Relaxed structures from a DFT study of B substituting for Si at the Σ5 (210)[001] symmetric tilt grain boundary in fluorite NiSi2

They can include metastable forms and reference structures, such as a clean host or a free molecule. Learned potentials proposed many of the starting structures, and made any amorphous part.

A periodic cell (BNi84Si167), relaxed in r2SCAN with the first 42 atoms held:
252
Lattice="10.7722 0 0 5.3861 12.0437 0 0 0 25.7388" pbc="T T T"
Si 12.147 4.046 0.102
Si 4.014 4.057 0.12
Ni 2.696 5.966 0.09
Si 9.455 10.068 0.102
Si 12.093 10.079 0.12
Ni 10.775 11.988 0.09
Si 9.263 4.115 0.163
Si 6.57 10.136 0.163
Si 6.797 3.93 0.279
Si 14.876 9.952 0.279
Ni 10.621 0.058 0.409
Ni 7.928 6.08 0.409
Si 1.195 1.73 1.262
Si 4.316 1.717 1.298
Si 9.155 1.817 1.287
Si 12.395 7.739 1.298
Si 6.462 7.84 1.287
Si 9.274 7.751 1.262
Ni 6.696 1.787 1.36
Ni 4.003 7.809 1.36
Ni 10.716 3.628 1.915
Ni 8.023 9.65 1.915
Ni 5.268 3.761 1.99
Ni 13.347 9.783 1.99
Si 3.988 5.501 23.761
Si 6.817 5.533 23.784
Si 9.336 5.643 23.813
Si 12.13 5.596 23.805
Si 12.068 11.523 23.761
Si 9.437 11.618 23.805
Si 14.896 11.555 23.784
Si 6.643 11.665 23.813
Ni 5.478 3.757 24.126
Ni 10.667 3.772 24.136
Ni 7.974 9.794 24.136
Ni 13.557 9.779 24.126
Si 9.615 1.795 24.716
Si 6.922 7.817 24.716
Si 6.573 1.77 24.83
Si 3.88 7.792 24.83
Si 2.765 2.062 25.245
Si 10.844 8.084 25.245
Si 12.14 5.445 2.307
Si 3.982 5.641 2.292
Si 9.446 11.467 2.308
Si 12.064 11.665 2.295
Si 6.72 5.474 2.425
Si 9.372 5.474 2.36
Si 6.681 11.497 2.359
Si 14.798 11.498 2.424
Ni 2.702 1.213 3.017
Ni 10.782 7.232 3.013
Ni 8.152 1.222 3.225
Ni 5.455 7.24 3.221
Si 6.716 2.997 3.6
Si 9.422 9.035 3.639
Si 14.795 9.019 3.599
Si 4.012 3.034 3.697
Si 9.456 3.019 3.743
Si 12.112 3.011 3.652
Si 6.754 9.043 3.728
Si 12.088 9.055 3.694
Ni 2.653 4.87 4.148
Ni 10.734 10.894 4.149
Ni 8.103 4.843 4.201
Ni 5.408 10.869 4.194
Si 1.386 0.591 4.84
Si 4.026 0.616 4.838
Si 9.466 6.612 4.834
Si 12.106 6.636 4.834
Si 6.729 0.585 4.881
Si 9.466 0.586 4.909
Si 4.032 6.605 4.877
Si 6.766 6.6 4.901
Ni 5.383 2.39 5.492
Ni 10.84 2.383 5.511
Ni 8.138 8.409 5.479
Ni 13.457 8.414 5.486
Si 4.024 4.218 5.992
Si 6.749 4.193 6.008
Si 9.458 4.206 6.012
Si 12.155 4.226 6.011
Si 6.763 10.229 6
Si 9.453 10.247 6
Si 12.11 10.248 5.992
Si 14.821 10.218 5.994
Ni 10.799 6 6.643
Ni 8.101 12.019 6.645
Ni 5.379 5.966 6.669
Ni 13.472 11.998 6.676
Si 6.751 7.757 7.232
Si 9.461 7.792 7.235
Si 9.447 1.745 7.27
Si 1.375 1.757 7.29
Si 4.069 1.768 7.299
Si 6.749 1.764 7.281
Si 4.042 7.779 7.28
Si 12.15 7.796 7.299
Ni 5.416 9.6 7.74
Ni 2.717 3.598 7.791
Ni 8.124 3.592 7.772
Ni 10.789 9.623 7.77
Si 9.47 5.394 8.45
Si 12.139 5.38 8.437
Si 6.754 11.388 8.429
Si 9.445 11.402 8.439
Si 4.092 5.346 8.513
Si 6.738 5.34 8.464
Si 14.81 11.334 8.475
Si 12.166 11.352 8.504
Ni 8.103 7.143 9.001
Ni 5.425 1.108 9.079
Ni 10.774 1.088 9.059
Ni 13.492 7.145 9.088
Si 6.774 8.955 9.5
Si 9.416 8.968 9.538
Si 6.784 2.934 9.633
Si 9.474 2.946 9.572
Si 4.07 2.971 9.649
Si 12.092 2.98 9.579
Si 4.127 8.93 9.655
Si 12.075 8.958 9.673
Ni 10.776 4.798 10.244
Ni 8.097 10.772 10.223
Ni 5.465 4.721 10.277
Ni 13.508 10.702 10.273
B 9.389 6.408 10.479
Si 6.754 0.437 10.933
Si 1.276 0.476 10.927
Si 4.098 0.501 10.883
Si 4.043 6.419 10.934
Si 12.183 6.516 10.887
Si 9.493 0.396 10.964
Si 7.143 6.232 11.001
Ni 2.622 2.265 11.25
Ni 10.556 8.095 11.211
Ni 5.601 8.168 11.237
Ni 8.193 2.311 11.287
Si 8.993 4.574 11.731
Si 6.616 10.175 11.839
Si 12.309 4.261 11.934
Si 9.536 10.182 11.944
Si 5.295 3.953 12.379
Si 13.394 9.886 12.351
Ni 5.375 0.005 12.909
Si 4.079 7.96 12.937
Si 4.075 1.937 12.988
Si 9.612 1.941 13.02
Si 6.679 1.968 12.965
Ni 13.486 6.085 13.004
Si 12.061 7.925 12.952
Si 1.276 2.079 13.118
Si 6.887 7.867 13.055
Si 9.389 8.037 13.165
Ni 5.543 11.929 13.165
Ni 8.167 6.002 13.563
Si 9.678 4.242 14.084
Si 11.85 10.302 14.143
Si 14.952 10.293 14.107
Ni 12.129 4.223 14.189
Si 3.748 4.279 14.172
Si 6.835 4.273 14.181
Si 7.008 10.177 14.155
Ni 9.458 10.215 14.213
Ni 2.789 2.233 14.841
Ni 8.128 2.386 14.762
Ni 5.431 8.417 14.795
Ni 10.902 8.282 14.877
Si 4.094 0.352 15.134
Si 12.175 6.394 15.148
Si 9.489 0.544 15.177
Si 6.71 0.564 15.154
Si 4.01 6.593 15.165
Si 1.341 0.516 15.257
Si 6.738 6.573 15.319
Si 9.46 6.58 15.384
Ni 5.334 4.795 15.911
Ni 13.462 10.839 15.865
Ni 10.714 4.783 16.08
Ni 8.006 10.81 16.078
Si 1.36 3.005 16.462
Si 6.733 3.005 16.507
Si 9.438 9.035 16.469
Si 14.807 9.034 16.513
Si 4.039 2.971 16.56
Si 9.397 2.997 16.58
Si 6.708 9.012 16.611
Si 12.162 9.018 16.562
Ni 5.417 1.145 16.99
Ni 10.744 1.161 17.044
Ni 13.499 7.168 17.012
Ni 8.052 7.203 17.125
Si 4.033 5.401 17.72
Si 6.686 5.423 17.713
Si 12.125 5.427 17.741
Si 12.135 11.433 17.687
Si 14.771 11.448 17.695
Si 9.427 11.456 17.734
Si 9.394 5.428 17.767
Si 6.696 11.455 17.762
Ni 10.783 9.657 18.349
Ni 2.69 3.62 18.363
Ni 8.016 3.631 18.359
Ni 5.321 9.654 18.367
Si 4.054 1.793 18.847
Si 1.324 1.82 18.854
Si 6.698 1.789 18.856
Si 9.4 1.811 18.858
Si 4.01 7.811 18.867
Si 6.699 7.842 18.904
Si 12.13 7.82 18.852
Si 9.421 7.858 18.89
Ni 2.692 0.05 19.532
Ni 8.055 0.024 19.501
Ni 5.36 6.042 19.516
Ni 10.774 6.07 19.537
Si 6.704 4.257 20.136
Si 9.405 4.28 20.113
Si 12.113 4.26 20.149
Si 6.715 10.305 20.115
Si 9.425 10.288 20.144
Si 14.778 10.285 20.134
Si 4.013 4.243 20.161
Si 12.097 10.271 20.157
Ni 5.371 2.412 20.635
Ni 10.737 2.442 20.619
Ni 13.449 8.438 20.638
Ni 8.053 8.478 20.643
Si 6.728 0.64 21.305
Si 1.347 0.697 21.329
Si 9.394 0.657 21.293
Si 4.029 6.661 21.312
Si 6.707 6.681 21.301
Si 9.427 6.719 21.333
Si 4.001 0.671 21.364
Si 12.084 6.691 21.366
Ni 8.072 4.923 21.899
Ni 5.375 10.947 21.897
Ni 10.756 10.924 21.947
Ni 2.675 4.897 21.951
Si 6.74 3.054 22.422
Si 9.395 3.095 22.408
Si 6.7 9.122 22.416
Si 14.82 9.077 22.424
Si 4.042 3.046 22.508
Si 12.073 3.081 22.503
Si 9.386 9.109 22.513
Si 12.12 9.072 22.508
Ni 2.653 1.308 23.133
Ni 8.069 1.268 23.11
Ni 5.375 7.29 23.111
Ni 10.734 7.331 23.134

A periodic cell (BNi84Si167), relaxed in r2SCAN with the first 42 atoms held:
252
Lattice="10.7722 0 0 5.3861 12.0437 0 0 0 25.7388" pbc="T T T"
Si 12.147 4.046 0.102
Si 4.014 4.057 0.12
Ni 2.696 5.966 0.09
Si 9.455 10.068 0.102
Si 12.093 10.079 0.12
Ni 10.775 11.988 0.09
Si 9.263 4.115 0.163
Si 6.57 10.136 0.163
Si 6.797 3.93 0.279
Si 14.876 9.952 0.279
Ni 10.621 0.058 0.409
Ni 7.928 6.08 0.409
Si 1.195 1.73 1.262
Si 4.316 1.717 1.298
Si 9.155 1.817 1.287
Si 12.395 7.739 1.298
Si 6.462 7.84 1.287
Si 9.274 7.751 1.262
Ni 6.696 1.787 1.36
Ni 4.003 7.809 1.36
Ni 10.716 3.628 1.915
Ni 8.023 9.65 1.915
Ni 5.268 3.761 1.99
Ni 13.347 9.783 1.99
Si 3.988 5.501 23.761
Si 6.817 5.533 23.784
Si 9.336 5.643 23.813
Si 12.13 5.596 23.805
Si 12.068 11.523 23.761
Si 9.437 11.618 23.805
Si 14.896 11.555 23.784
Si 6.643 11.665 23.813
Ni 5.478 3.757 24.126
Ni 10.667 3.772 24.136
Ni 7.974 9.794 24.136
Ni 13.557 9.779 24.126
Si 9.615 1.795 24.716
Si 6.922 7.817 24.716
Si 6.573 1.77 24.83
Si 3.88 7.792 24.83
Si 2.765 2.062 25.245
Si 10.844 8.084 25.245
Si 12.14 5.446 2.314
Si 3.985 5.642 2.296
Si 9.446 11.467 2.312
Si 12.061 11.663 2.296
Si 6.719 5.475 2.427
Si 9.371 5.474 2.363
Si 6.678 11.496 2.363
Si 14.799 11.496 2.427
Ni 2.7 1.212 3.018
Ni 10.777 7.234 3.019
Ni 8.15 1.22 3.224
Ni 5.458 7.242 3.227
Si 6.714 2.998 3.602
Si 14.791 9.017 3.605
Si 4.01 3.034 3.698
Si 9.45 3.021 3.74
Si 12.114 3.014 3.654
Si 6.76 9.04 3.745
Si 9.415 9.032 3.657
Si 12.089 9.054 3.7
Ni 8.1 4.846 4.204
Ni 2.66 4.874 4.157
Ni 5.407 10.864 4.204
Ni 10.731 10.891 4.156
Si 1.382 0.591 4.843
Si 4.022 0.615 4.842
Si 9.462 6.614 4.846
Si 12.1 6.634 4.839
Si 6.725 0.586 4.882
Si 9.461 0.582 4.909
Si 4.042 6.61 4.893
Si 6.767 6.605 4.916
Ni 5.377 2.394 5.494
Ni 10.833 2.385 5.508
Ni 8.137 8.404 5.52
Ni 13.454 8.408 5.5
Si 4.03 4.228 6.005
Si 6.745 4.197 6.008
Si 9.452 4.208 6.014
Si 12.146 4.23 6.011
Si 6.753 10.227 6.02
Si 9.452 10.247 6.017
Si 12.101 10.244 6.001
Si 14.822 10.213 6.008
Ni 10.79 5.997 6.649
Ni 5.397 5.98 6.701
Ni 8.096 12.02 6.65
Ni 13.463 11.993 6.677
Si 9.441 1.74 7.26
Si 1.37 1.76 7.283
Si 4.056 1.776 7.297
Si 6.738 1.764 7.286
Si 4.039 7.782 7.302
Si 6.767 7.766 7.289
Si 9.454 7.782 7.296
Si 12.141 7.785 7.304
Ni 2.702 3.607 7.784
Ni 8.113 3.586 7.768
Ni 5.411 9.601 7.776
Ni 10.783 9.62 7.792
Si 6.756 11.389 8.443
Si 6.752 5.341 8.496
Si 4.072 5.352 8.518
Si 9.463 5.377 8.453
Si 12.126 5.392 8.462
Si 9.43 11.4 8.45
Si 12.154 11.371 8.503
Si 14.801 11.351 8.487
Ni 5.402 1.122 9.085
Ni 10.769 1.107 9.056
Ni 8.123 7.14 9.101
Ni 13.478 7.141 9.117
Si 6.777 2.936 9.644
Si 4.037 2.974 9.647
Si 9.463 2.952 9.553
Si 12.1 2.986 9.571
Si 6.757 8.946 9.572
Si 9.47 8.991 9.635
Si 12.127 8.984 9.625
Si 4.088 8.961 9.661
Ni 5.429 4.712 10.273
Ni 10.793 4.803 10.274
Ni 13.48 10.715 10.275
Ni 8.086 10.77 10.255
Si 6.733 0.431 10.94
Si 1.261 0.49 10.912
Si 4.088 0.531 10.895
Si 9.503 0.333 10.997
Si 4.04 6.439 10.958
Si 6.837 6.392 10.986
Si 9.406 6.574 10.977
Si 12.208 6.588 11.03
Ni 8.195 2.248 11.264
Ni 2.594 2.265 11.261
Ni 5.479 8.26 11.297
Ni 10.807 8.356 11.366
Si 9.245 4.225 11.847
Si 6.519 10.256 11.86
Si 12.279 4.247 11.972
Si 9.565 10.301 11.98
Si 13.025 9.74 12.279
Si 5.312 3.958 12.378
B 12.263 7.853 12.947
Ni 5.366 0.081 12.978
Si 9.577 1.915 13.034
Si 4.054 1.974 12.992
Si 6.703 1.985 12.964
Ni 13.442 6.064 13.007
Si 6.904 7.93 13.039
Si 3.888 8.021 12.958
Si 1.261 2.071 13.142
Si 9.336 8.101 13.132
Ni 8.235 5.939 13.205
Ni 5.447 11.957 13.252
Si 14.84 10.282 14.044
Si 6.882 4.3 14.125
Si 9.683 4.202 14.159
Ni 12.142 4.207 14.232
Si 3.753 4.289 14.166
Si 6.933 10.235 14.175
Ni 9.454 10.245 14.238
Si 11.827 10.338 14.172
Ni 10.957 8.256 14.713
Ni 8.127 2.401 14.784
Ni 5.408 8.407 14.758
Ni 2.786 2.242 14.856
Si 12.191 6.424 15.054
Si 4.085 0.381 15.159
Si 9.464 0.546 15.221
Si 6.702 0.584 15.162
Si 4.011 6.593 15.159
Si 6.771 6.572 15.208
Si 9.464 6.584 15.245
Si 1.33 0.531 15.277
Ni 5.369 4.806 15.875
Ni 13.447 10.839 15.865
Ni 10.704 4.823 16.073
Ni 8.001 10.815 16.078
Si 9.479 9.03 16.385
Si 6.732 3.015 16.514
Si 12.129 3.036 16.463
Si 12.136 8.995 16.499
Si 14.809 9.043 16.494
Si 4.059 2.986 16.552
Si 9.404 3.011 16.597
Si 6.688 9.02 16.584
Ni 5.418 1.154 17.006
Ni 8.067 7.207 17.02
Ni 13.491 7.18 16.988
Ni 10.747 1.182 17.062
Si 4.049 5.421 17.686
Si 6.699 5.439 17.685
Si 12.123 5.448 17.726
Si 12.131 11.431 17.686
Si 9.425 11.457 17.73
Si 14.767 11.456 17.689
Si 9.393 5.45 17.757
Si 6.698 11.464 17.765
Ni 2.703 3.643 18.348
Ni 10.78 9.647 18.311
Ni 8.02 3.645 18.363
Ni 5.319 9.665 18.357
Si 4.052 1.805 18.849
Si 4.002 7.823 18.848
Si 12.132 7.823 18.831
Si 9.412 7.854 18.84
Si 1.337 1.837 18.858
Si 6.703 1.8 18.86
Si 9.399 1.821 18.872
Si 6.715 7.846 18.852
Ni 8.055 0.029 19.499
Ni 2.695 0.057 19.535
Ni 5.37 6.059 19.491
Ni 10.772 6.08 19.533
Si 6.702 4.27 20.13
Si 9.411 4.29 20.111
Si 12.117 4.272 20.138
Si 6.713 10.31 20.107
Si 9.428 10.287 20.123
Si 12.092 10.269 20.135
Si 14.78 10.287 20.13
Si 4.022 4.258 20.151
Ni 5.372 2.423 20.636
Ni 10.746 2.452 20.622
Ni 13.445 8.441 20.629
Ni 8.053 8.475 20.612
Si 6.725 0.643 21.302
Si 1.349 0.699 21.33
Si 9.398 0.66 21.291
Si 4.035 6.668 21.297
Si 6.706 6.686 21.289
Si 9.428 6.724 21.327
Si 4.005 0.675 21.363
Si 12.081 6.698 21.361
Ni 2.678 4.906 21.944
Ni 8.07 4.929 21.896
Ni 5.378 10.946 21.896
Ni 10.757 10.921 21.937
Si 6.742 3.058 22.422
Si 9.396 3.1 22.407
Si 6.705 9.119 22.403
Si 14.818 9.078 22.418
Si 4.041 3.052 22.505
Si 12.079 3.088 22.503
Si 9.383 9.108 22.499
Si 12.121 9.071 22.502
Ni 2.654 1.31 23.133
Ni 8.07 1.269 23.108
Ni 5.376 7.291 23.107
Ni 10.732 7.332 23.133

A periodic cell (BNi84Si167), relaxed in r2SCAN with the first 42 atoms held:
252
Lattice="10.7722 0 0 5.3861 12.0437 0 0 0 25.7388" pbc="T T T"
Si 12.147 4.046 0.102
Si 4.014 4.057 0.12
Ni 2.696 5.966 0.09
Si 9.455 10.068 0.102
Si 12.093 10.079 0.12
Ni 10.775 11.988 0.09
Si 9.263 4.115 0.163
Si 6.57 10.136 0.163
Si 6.797 3.93 0.279
Si 14.876 9.952 0.279
Ni 10.621 0.058 0.409
Ni 7.928 6.08 0.409
Si 1.195 1.73 1.262
Si 4.316 1.717 1.298
Si 9.155 1.817 1.287
Si 12.395 7.739 1.298
Si 6.462 7.84 1.287
Si 9.274 7.751 1.262
Ni 6.696 1.787 1.36
Ni 4.003 7.809 1.36
Ni 10.716 3.628 1.915
Ni 8.023 9.65 1.915
Ni 5.268 3.761 1.99
Ni 13.347 9.783 1.99
Si 3.988 5.501 23.761
Si 6.817 5.533 23.784
Si 9.336 5.643 23.813
Si 12.13 5.596 23.805
Si 12.068 11.523 23.761
Si 9.437 11.618 23.805
Si 14.896 11.555 23.784
Si 6.643 11.665 23.813
Ni 5.478 3.757 24.126
Ni 10.667 3.772 24.136
Ni 7.974 9.794 24.136
Ni 13.557 9.779 24.126
Si 9.615 1.795 24.716
Si 6.922 7.817 24.716
Si 6.573 1.77 24.83
Si 3.88 7.792 24.83
Si 2.765 2.062 25.245
Si 10.844 8.084 25.245
Si 12.137 5.446 2.312
Si 3.984 5.643 2.296
Si 9.446 11.467 2.309
Si 12.062 11.663 2.294
Si 6.721 5.475 2.429
Si 9.372 5.474 2.363
Si 6.676 11.493 2.367
Si 14.802 11.492 2.433
Ni 2.699 1.21 3.015
Ni 10.777 7.234 3.021
Ni 8.153 1.218 3.224
Ni 5.459 7.242 3.227
Si 6.717 2.997 3.6
Si 12.113 3.012 3.649
Si 14.792 9.015 3.606
Si 4.006 3.033 3.694
Si 9.451 3.021 3.739
Si 9.414 9.029 3.659
Si 12.092 9.051 3.701
Si 6.763 9.037 3.75
Ni 10.732 10.888 4.15
Ni 8.103 4.848 4.207
Ni 2.654 4.873 4.152
Ni 5.41 10.857 4.218
Si 1.384 0.59 4.84
Si 4.023 0.61 4.833
Si 12.101 6.637 4.846
Si 6.727 0.579 4.879
Si 9.465 0.58 4.908
Si 4.038 6.607 4.889
Si 6.766 6.605 4.918
Si 9.468 6.614 4.852
Ni 5.377 2.387 5.484
Ni 10.837 2.39 5.504
Ni 8.139 8.399 5.529
Ni 13.46 8.407 5.501
Si 4.03 4.224 5.99
Si 6.738 4.193 6.003
Si 9.458 4.212 6.016
Si 12.151 4.232 6.013
Si 6.755 10.217 6.038
Si 9.457 10.245 6.012
Si 12.103 10.238 5.996
Si 14.83 10.201 6.028
Ni 8.1 12.019 6.641
Ni 5.386 5.968 6.687
Ni 10.799 6.006 6.669
Ni 13.466 11.986 6.674
Si 9.44 1.735 7.243
Si 1.384 1.763 7.27
Si 4.064 1.774 7.293
Si 6.739 1.757 7.274
Si 6.755 7.749 7.296
Si 4.044 7.779 7.309
Si 9.447 7.779 7.308
Si 12.157 7.8 7.323
Ni 2.723 3.611 7.78
Ni 8.105 3.577 7.754
Ni 5.421 9.58 7.812
Ni 10.789 9.626 7.79
Si 9.441 5.367 8.447
Si 6.765 11.383 8.438
Si 9.441 11.412 8.437
Si 6.737 5.334 8.493
Si 4.087 5.358 8.527
Si 12.144 5.387 8.461
Si 14.813 11.337 8.475
Si 12.165 11.367 8.509
Ni 10.781 1.099 9.025
Ni 5.415 1.132 9.08
Ni 8.078 7.114 9.102
Ni 13.503 7.153 9.132
Si 9.449 2.916 9.53
Si 1.341 2.966 9.549
Si 6.771 2.957 9.636
Si 6.765 8.937 9.619
Si 9.421 8.987 9.575
Si 4.057 2.992 9.652
Si 12.109 8.991 9.674
Si 4.145 8.938 9.754
Ni 10.777 4.741 10.236
Ni 8.11 10.791 10.232
Ni 5.447 4.75 10.299
Ni 13.518 10.717 10.275
Si 6.723 0.407 10.936
Si 9.517 0.382 10.936
Si 1.26 0.489 10.91
Si 4.1 0.529 10.887
Si 9.368 6.499 10.944
Si 12.148 6.544 10.908
Si 4.074 6.484 10.973
Ni 8.166 2.227 11.245
Ni 2.604 2.264 11.245
Si 6.864 6.402 11.158
Ni 10.654 8.292 11.3
Ni 5.604 8.272 11.444
Si 9.256 4.164 11.824
Si 6.62 10.278 11.885
Si 12.266 4.238 11.953
Si 9.597 10.28 11.956
Si 5.302 3.932 12.376
Si 13.38 10 12.385
Ni 13.438 6.049 12.947
Ni 5.375 0.066 12.967
Si 9.522 1.939 13.035
Si 4.047 1.956 12.99
Si 6.712 1.966 12.966
B 7.03 7.658 13.046
Si 3.94 7.993 12.967
Si 12.142 7.985 13.002
Si 9.106 8.139 13.141
Si 1.339 2.102 13.156
Ni 8.246 5.827 13.158
Ni 0.112 0.095 13.264
Si 6.871 4.259 14.131
Si 14.995 10.358 14.086
Si 9.703 4.17 14.154
Ni 12.141 4.22 14.221
Si 3.763 4.313 14.167
Si 6.962 10.244 14.16
Ni 9.429 10.272 14.214
Si 11.805 10.315 14.155
Ni 5.5 8.422 14.622
Ni 8.11 2.385 14.804
Ni 10.816 8.267 14.812
Ni 2.825 2.273 14.878
Si 6.833 6.61 15.037
Si 12.151 6.406 15.142
Si 4.042 6.631 15.136
Si 4.093 0.386 15.161
Si 6.707 0.561 15.176
Si 9.462 0.557 15.241
Si 9.419 6.543 15.248
Si 1.358 0.556 15.291
Ni 5.395 4.859 15.855
Ni 13.46 10.809 15.859
Ni 10.692 4.799 16.082
Ni 8 10.833 16.084
Si 4.078 9.015 16.434
Si 1.36 3.03 16.47
Si 6.728 3.034 16.518
Si 6.691 9.011 16.535
Si 12.117 9.002 16.515
Si 9.431 9.053 16.454
Si 4.09 3.02 16.56
Si 9.393 3.002 16.609
Ni 5.426 1.162 17.011
Ni 8.034 7.198 17.004
Ni 13.503 7.186 16.964
Ni 10.746 1.181 17.067
Si 4.061 5.431 17.678
Si 6.69 5.446 17.687
Si 12.129 5.449 17.722
Si 12.141 11.432 17.683
Si 14.769 11.446 17.689
Si 9.424 11.469 17.735
Si 9.376 5.453 17.751
Si 6.694 11.465 17.767
Ni 2.711 3.649 18.346
Ni 5.323 9.65 18.326
Ni 10.779 9.666 18.335
Ni 8.014 3.647 18.37
Si 4.001 7.822 18.84
Si 6.707 7.836 18.839
Si 12.139 7.835 18.825
Si 9.401 7.86 18.826
Si 1.339 1.841 18.859
Si 4.054 1.807 18.852
Si 6.706 1.799 18.869
Si 9.397 1.822 18.877
Ni 8.06 0.027 19.501
Ni 2.692 0.061 19.538
Ni 5.358 6.055 19.501
Ni 10.772 6.091 19.514
Si 6.697 4.272 20.131
Si 9.411 4.297 20.108
Si 12.118 4.279 20.135
Si 6.71 10.306 20.093
Si 9.426 10.293 20.136
Si 12.093 10.274 20.148
Si 14.787 10.281 20.113
Si 4.019 4.257 20.158
Ni 5.37 2.421 20.64
Ni 10.747 2.46 20.62
Ni 13.449 8.442 20.626
Ni 8.049 8.472 20.602
Si 6.727 0.642 21.303
Si 1.346 0.702 21.331
Si 9.402 0.662 21.29
Si 4.032 6.669 21.301
Si 6.702 6.687 21.288
Si 9.429 6.726 21.322
Si 4.003 0.674 21.365
Si 12.079 6.7 21.356
Ni 2.673 4.907 21.946
Ni 8.071 4.932 21.893
Ni 5.378 10.944 21.887
Ni 10.755 10.924 21.946
Si 6.744 3.06 22.422
Si 9.396 3.102 22.406
Si 6.705 9.119 22.4
Si 14.818 9.078 22.416
Si 4.038 3.053 22.507
Si 12.077 3.089 22.504
Si 9.381 9.107 22.497
Si 12.122 9.072 22.501
Ni 2.652 1.311 23.134
Ni 8.071 1.269 23.107
Ni 5.376 7.291 23.109
Ni 10.732 7.332 23.132
